Relaxed surfaces of Sc2BiSbO8 (Cm)

Miller indices refer to the conventional cell with roughly a = 9.4 Å, b = 6.8 Å, c = 9.4 Å, beta = 92.5°. A slab's termination, or an adsorbate's site, needn't be the most stable one. Unless it was free, the lattice is the bulk crystal's, which may come from another functional.

A (010) slab (8 Bi, 64 O, 8 Sb and 16 Sc atoms), relaxed in r2SCAN+rVV10:
96
Lattice="9.3476 0 0 0.4 9.3492 0 0 0 27.728" pbc="T T F"
O 0.431 9.331 7.274
O 4.824 4.666 7.407
O 7.192 2.298 7.451
O 2.813 6.891 7.511
Sc 1.531 8.151 8.429
Sc 5.985 3.527 8.523
O 2.649 0.26 8.597
Bi 8.303 1.078 8.565
O 4.549 1.979 8.64
Sb 3.853 5.747 8.633
O 0.5 2.637 8.657
O 2.305 4.396 8.715
O 7.47 5.036 8.721
O 9.263 6.779 8.681
O 7.138 8.864 8.703
O 5.391 7.14 8.773
Bi 2.543 2.299 8.929
Sc 9.544 4.718 8.958
Sb 7.353 6.939 9.033
Sc 5.039 9.245 8.982
O 0.052 0.018 9.99
O 4.782 4.671 10.02
O 2.765 6.949 9.983
O 7.135 2.298 10.098
O 4.61 0.012 10.93
O 0.216 4.685 10.896
O 2.558 2.227 10.992
O 7.365 6.98 10.964
Sc 0.004 0.051 12.002
Sb 7.158 2.249 12.047
Sc 4.842 4.622 12.037
O 7.255 0.294 12.138
O 9.121 2.125 12.138
O 2.79 4.882 12.144
O 4.797 6.722 12.146
Bi 2.748 6.951 12.053
O 5.123 2.465 12.177
O 6.97 4.268 12.185
O 0.632 7.258 12.186
O 2.55 9.1 12.183
Sb 3.642 1.093 12.278
Sc 1.326 3.472 12.317
Bi 8.49 5.757 12.335
Sc 6.187 8.21 12.359
O 2.567 2.237 13.502
O 4.62 0.018 13.556
O 0.248 4.647 13.615
O 7.343 6.963 13.624
O 7.143 2.289 14.104
O 0.448 9.321 14.113
O 4.82 4.693 14.173
O 2.767 6.912 14.226
Bi 8.29 1.083 15.393
Sc 5.987 3.536 15.369
Sc 1.526 8.146 15.411
O 0.432 2.584 15.542
O 2.35 4.425 15.545
Sb 3.842 5.767 15.45
O 7.17 8.943 15.543
O 2.59 0.207 15.584
O 4.597 2.047 15.582
O 7.455 4.969 15.59
O 9.321 6.8 15.59
O 5.323 7.14 15.551
Bi 2.548 2.277 15.676
Sc 0.204 4.726 15.726
Sb 7.358 6.923 15.681
Sc 5.042 9.297 15.691
O 2.758 6.902 16.736
O 0.016 0.01 16.832
O 7.165 2.306 16.764
O 4.81 4.687 16.798
O 7.335 6.972 17.63
O 2.565 2.274 17.745
O 0.252 4.692 17.738
O 4.982 9.345 17.708
Sb 7.153 2.265 18.695
Sc 4.839 4.57 18.746
Sc 9.344 0.043 18.77
Bi 2.743 6.974 18.799
O 7.27 0.361 19.007
O 9.063 2.104 19.047
O 5.191 2.465 18.955
O 6.938 4.189 19.025
O 2.505 9.07 19.013
Sb 3.653 1.072 19.095
O 2.849 4.935 19.131
O 4.749 6.653 19.088
O 0.7 7.311 19.071
Bi 8.503 5.752 19.163
Sc 6.185 8.202 19.205
Sc 1.331 3.477 19.299
O 2.613 2.217 20.217
O 7.392 6.973 20.278
O 5.024 9.34 20.321
O 0.231 4.656 20.454

A (10-1) slab (8 Bi, 64 O, 8 Sb and 16 Sc atoms), relaxed in r2SCAN+rVV10 with the first 40 atoms held:
96
Lattice="6.756 0 0 0 12.9409 0 0 0 27.7435" pbc="T T F"
Sc 3.378 3.205 12.146
O 1.347 0.059 12.199
Sb 3.378 0.099 12.219
O 5.409 0.059 12.199
Bi 0 1.711 12.207
O 1.335 3.265 12.169
O 5.421 3.265 12.169
Sc 0 4.877 12.21
O 1.244 6.64 12.175
Bi 3.378 6.597 12.159
O 5.512 6.64 12.175
Sb 0 8.221 12.183
O 1.305 9.672 12.222
O 5.451 9.672 12.222
Sc 0 11.301 12.175
Sc 3.378 9.736 12.253
O 3.378 4.92 13.447
O 3.378 1.574 13.488
O 3.378 8.121 13.54
O 3.378 11.493 13.527
O 0 8.166 14.203
O 0 11.41 14.228
O 0 4.775 14.271
O 0 1.764 14.354
Sc 0 6.444 15.523
O 2.043 6.504 15.546
O 4.713 6.504 15.546
Bi 0 9.836 15.535
Sc 0 0.034 15.629
Sc 3.378 1.599 15.552
Sb 0 3.338 15.596
O 2.031 3.298 15.576
O 4.725 3.298 15.576
Bi 3.378 4.949 15.583
Sc 3.378 8.116 15.587
O 2.134 9.879 15.552
O 4.622 9.879 15.552
Sb 3.378 11.46 15.56
O 2.073 12.911 15.598
O 4.683 12.911 15.598
O 0 4.919 7.404
O 0 1.728 7.536
O 0 11.237 7.511
O 0 8.258 7.648
O 2.099 0.05 8.584
O 4.657 0.05 8.584
Sc 0 6.495 8.611
Sc 0 12.904 8.567
Bi 0 3.375 8.685
O 2.178 3.409 8.697
O 4.578 3.409 8.697
O 2.132 6.405 8.651
O 4.624 6.405 8.651
O 2.088 9.758 8.724
O 4.668 9.758 8.724
Sb 0 9.8 8.769
Sc 3.378 1.656 8.891
Sb 3.378 4.948 8.92
Sc 3.378 8.072 8.856
Bi 3.378 11.411 8.899
O 0 1.668 10.12
O 0 4.888 10.137
O 0 11.256 10.109
O 0 8.247 10.191
O 3.378 8.151 10.805
O 3.378 1.525 10.851
O 3.378 4.929 10.851
O 3.378 11.476 10.973
O 0 8.175 16.829
O 0 1.79 16.884
O 0 4.79 16.907
O 0 11.355 16.966
O 3.378 11.394 17.547
O 3.378 1.686 17.623
O 3.378 4.992 17.675
O 3.378 8.011 17.657
Sb 0 1.743 18.826
Sc 0 4.835 18.871
Bi 0 8.178 18.894
Sc 0 11.394 18.911
Bi 3.378 0.145 19.028
O 1.199 0.209 19.047
O 5.557 0.209 19.047
O 1.29 6.519 19.048
O 5.466 6.519 19.048
Sb 3.378 6.583 19.037
O 1.248 3.188 19.136
O 5.508 3.188 19.136
Sc 3.378 9.69 19.141
Sc 3.378 3.263 19.216
O 1.279 9.767 19.164
O 5.477 9.767 19.164
O 3.378 5.046 20.172
O 3.378 11.442 20.176
O 3.378 8.047 20.255
O 3.378 1.657 20.357

A (11-1) slab (6 Bi, 48 O, 6 Sb and 12 Sc atoms), relaxed in r2SCAN+rVV10 with the first 30 atoms held:
72
Lattice="5.7709 0 0 1.4922 10.7105 0 0 0 28.7635" pbc="T T F"
O 3.012 1.902 11.731
O 6.657 7.171 11.747
O 2.716 9.952 11.761
O 1.964 4.621 12.226
O 3.8 7.296 12.244
O 5.871 1.787 12.274
O 5.723 9.973 12.333
Sb 0.069 0.072 13.211
Sc 1.769 2.672 13.159
Bi 3.681 5.475 13.169
Sc 5.497 8.035 13.235
O 1.639 0.79 14.108
O 3.493 3.576 14.079
O 5.345 6.188 14.146
O 1.459 8.984 14.136
O 4.617 0.854 14.633
O 0.621 3.524 14.62
O 2.465 6.351 14.689
O 4.23 8.817 14.679
Bi 4.76 2.752 15.591
Sc 0.768 5.371 15.593
Sb 2.63 8.15 15.574
Sc 4.353 10.702 15.568
O 6.78 7.338 16.447
O 3.04 1.923 16.537
O 4.829 4.583 16.508
O 2.703 9.853 16.523
O 3.78 7.303 17.002
O 5.616 9.978 17.02
O 1.917 4.469 17.05
O 2.14 4.529 7.338
O 0.398 1.803 7.387
O 4.133 7.203 7.497
O 5.678 9.728 7.454
Sc 5.661 0.042 8.331
Bi 1.828 2.822 8.368
Sc 3.572 5.478 8.396
Sb 5.439 8.141 8.501
O 1.796 0.792 9.249
O 3.657 3.412 9.182
O 1.409 8.693 9.217
O 5.491 6.234 9.352
O 4.652 0.787 9.862
O 0.702 3.631 9.944
O 2.456 6.096 9.927
O 4.316 8.847 9.944
Bi 2.943 0.078 10.818
Sc 4.725 2.684 10.794
Sb 0.81 5.455 10.803
Sc 2.518 8.029 10.816
O 4.956 4.632 11.674
O 6.036 1.928 17.092
Sc 3.587 5.36 17.947
Bi 5.499 8.152 17.948
Sc 0.031 0.002 17.992
Sb 1.879 2.752 17.972
O 1.806 0.913 18.829
O 5.367 6.222 18.813
O 3.509 3.422 18.853
O 1.462 8.825 18.903
O 0.758 3.441 19.431
O 4.392 8.959 19.516
O 4.635 0.665 19.565
O 2.581 6.107 19.584
Sb 2.879 0.167 20.297
Sc 4.61 2.726 20.367
Bi 0.768 5.468 20.376
Sc 2.491 8.181 20.455
O 3.155 1.747 21.332
O 3.038 9.959 21.296
O 5.119 4.447 21.352
O 1.041 7.18 21.426

A (010) slab (12 Bi, 96 O, 12 Sb and 24 Sc atoms), relaxed in r2SCAN+rVV10 with the first 48 atoms held:
144
Lattice="9.3476 0 0 0.4 9.3492 0 0 0 34.4841" pbc="T T F"
O 7.144 2.293 14.206
O 4.827 4.682 14.248
O 0.435 9.347 14.218
O 2.764 6.904 14.309
O 2.602 0.216 15.553
Bi 8.281 1.095 15.553
O 4.58 2.039 15.553
Bi 2.546 2.272 15.553
O 0.456 2.593 15.553
Sc 5.987 3.537 15.553
O 2.354 4.4 15.553
Sc 0.21 4.732 15.553
O 7.461 4.982 15.553
Sb 3.852 5.756 15.553
O 9.308 6.803 15.553
Sb 7.357 6.925 15.553
O 5.343 7.138 15.553
Sc 1.52 8.154 15.553
O 7.166 8.92 15.553
Sc 5.049 9.289 15.553
O 2.764 6.904 16.797
O 7.144 2.293 16.9
O 4.827 4.682 16.858
O 0.435 9.347 16.888
O 4.627 0.007 17.626
O 0.235 4.673 17.596
O 7.344 6.968 17.584
O 2.564 2.23 17.687
Sc 0.01 0.057 18.931
O 7.261 0.308 18.931
Sb 3.652 1.082 18.931
O 9.108 2.128 18.931
Sb 7.157 2.25 18.931
O 5.143 2.463 18.931
Sc 1.32 3.479 18.931
O 6.966 4.246 18.931
Sc 4.849 4.614 18.931
O 2.802 4.89 18.931
Bi 8.481 5.769 18.931
O 4.78 6.713 18.931
Bi 2.746 6.947 18.931
O 0.656 7.268 18.931
Sc 6.187 8.212 18.931
O 2.554 9.075 18.931
O 4.627 0.007 20.236
O 2.564 2.23 20.175
O 0.235 4.673 20.266
O 7.344 6.968 20.278
O 0.429 9.336 7.348
O 7.22 2.317 7.525
O 4.807 4.651 7.466
O 2.818 6.899 7.576
Sc 1.528 8.153 8.498
O 2.647 0.261 8.573
Bi 8.303 1.077 8.649
O 4.562 1.961 8.596
O 0.513 2.629 8.649
Sc 5.982 3.526 8.586
O 9.263 6.769 8.646
O 2.301 4.398 8.725
O 7.465 5.038 8.686
Sb 3.851 5.743 8.698
O 7.131 8.863 8.676
O 5.394 7.131 8.766
Bi 2.559 2.302 8.87
Sc 9.531 4.702 8.887
Sc 5.026 9.225 8.928
Sb 7.356 6.94 8.985
O 0.039 0.003 10.069
O 4.788 4.669 10.081
O 2.775 6.948 10.053
O 7.135 2.291 10.173
O 0.211 4.679 10.828
O 4.614 0.008 10.879
O 2.576 2.219 10.932
O 7.367 6.98 10.914
Sc 0.001 0.05 12.116
Sb 7.16 2.246 12.138
Sc 4.844 4.618 12.129
Bi 2.751 6.946 12.135
O 7.253 0.292 12.194
Sb 3.645 1.089 12.217
O 9.123 2.125 12.179
O 5.123 2.457 12.198
Sc 1.331 3.463 12.208
O 6.977 4.271 12.21
O 2.791 4.875 12.176
O 4.802 6.715 12.192
O 0.625 7.251 12.206
O 2.554 9.102 12.196
Bi 8.491 5.753 12.256
Sc 6.189 8.207 12.277
O 2.56 2.239 13.424
O 4.623 0.008 13.493
O 0.263 4.64 13.522
O 7.345 6.966 13.546
O 7.145 2.291 20.938
O 4.823 4.683 20.991
O 0.463 9.314 20.962
O 2.76 6.914 21.06
Bi 8.291 1.079 22.228
Sc 5.989 3.533 22.207
O 2.591 0.201 22.308
O 4.602 2.041 22.292
Bi 2.551 2.271 22.349
O 0.425 2.576 22.278
O 2.354 4.427 22.289
O 7.453 4.967 22.29
Sb 3.845 5.764 22.267
O 9.323 6.8 22.306
Sb 7.36 6.921 22.346
O 5.323 7.132 22.286
Sc 1.531 8.138 22.276
O 7.177 8.946 22.275
Sc 0.201 4.724 22.368
Sc 5.044 9.293 22.355
O 7.167 2.306 23.57
O 4.814 4.683 23.605
O 2.776 6.893 23.552
O 0.011 0.005 23.656
O 7.335 6.965 24.311
O 2.575 2.273 24.431
O 0.239 4.678 24.415
O 4.988 9.344 24.403
Sb 7.156 2.266 25.499
Sc 9.331 0.027 25.597
Sc 4.826 4.55 25.556
Bi 2.759 6.976 25.614
O 5.194 2.457 25.718
O 7.265 0.363 25.798
Sb 3.651 1.068 25.786
O 9.063 2.095 25.838
O 6.931 4.188 25.808
Bi 8.503 5.752 25.835
O 0.713 7.303 25.835
O 2.501 9.072 25.759
O 2.847 4.935 25.911
O 4.762 6.636 25.888
Sc 6.182 8.2 25.898
Sc 1.328 3.478 25.986
O 2.618 2.225 26.908
O 7.42 6.992 26.959
O 5.007 9.325 27.018
O 0.229 4.661 27.136
